Relaxed crystal structures

Tb2Cu7Ga3 (P2/m), relaxed in r2SCAN:
{"group": "P2/m", "cell": {"a": 5.056, "b": 4.114, "c": 8.782, "beta": 90.63}, "sites": [["Tb", "2m", 0.2513, 0, 0.2492], ["Cu", "1b", 0, 0.5, 0], ["Cu", "1e", 0.5, 0.5, 0], ["Cu", "1f", 0, 0.5, 0.5], ["Cu", "2m", 0.2443, 0, 0.5823], ["Cu", "2m", 0.2514, 0, 0.9201], ["Ga", "1h", 0.5, 0.5, 0.5], ["Ga", "2n", 0.2353, 0.5, 0.756]]}

Mg2Cu3Ga (R-3m), relaxed in r2SCAN:
{"group": "R-3m", "cell": {"a": 5.015, "c": 11.991}, "sites": [["Mg", "6c", 0, 0, 0.3755], ["Cu", "9d", 0.5, 0, 0.5], ["Ga", "3a", 0, 0, 0]]}

Cu3Ga (Pmmn), relaxed in r2SCAN:
{"group": "Pmmn", "origin": 1, "cell": {"a": 5.187, "b": 4.197, "c": 4.45}, "sites": [["Ga", "2a", 0, 0, 0.6718], ["Cu", "2b", 0, 0.5, 0.3308], ["Cu", "4f", 0.2507, 0, 0.1677]]}

Cu6GaAl (Fm-3m), relaxed in r2SCAN:
{"group": "Fm-3m", "cell": {"a": 7.285}, "sites": [["Ga", "4a", 0, 0, 0], ["Al", "4b", 0.5, 0.5, 0.5], ["Cu", "24d", 0, 0.25, 0.25]]}

Cu6GaAl (Pmm2), relaxed in r2SCAN:
{"group": "Pmm2", "cell": {"a": 5.187, "b": 4.194, "c": 4.448}, "sites": [["Ga", "1a", 0, 0, 0.671], ["Al", "1d", 0.5, 0.5, 0.3296], ["Cu", "1b", 0, 0.5, 0.331], ["Cu", "1c", 0.5, 0, 0.6706], ["Cu", "2e", 0.2514, 0, 0.1694], ["Cu", "2f", 0.2499, 0.5, 0.8335]]}

Cu6GaAl (P4/mmm), relaxed in r2SCAN:
{"group": "P4/mmm", "cell": {"a": 3.632, "c": 7.322}, "sites": [["Ga", "1a", 0, 0, 0], ["Al", "1d", 0.5, 0.5, 0.5], ["Cu", "1b", 0, 0, 0.5], ["Cu", "1c", 0.5, 0.5, 0], ["Cu", "4i", 0, 0.5, 0.251]]}
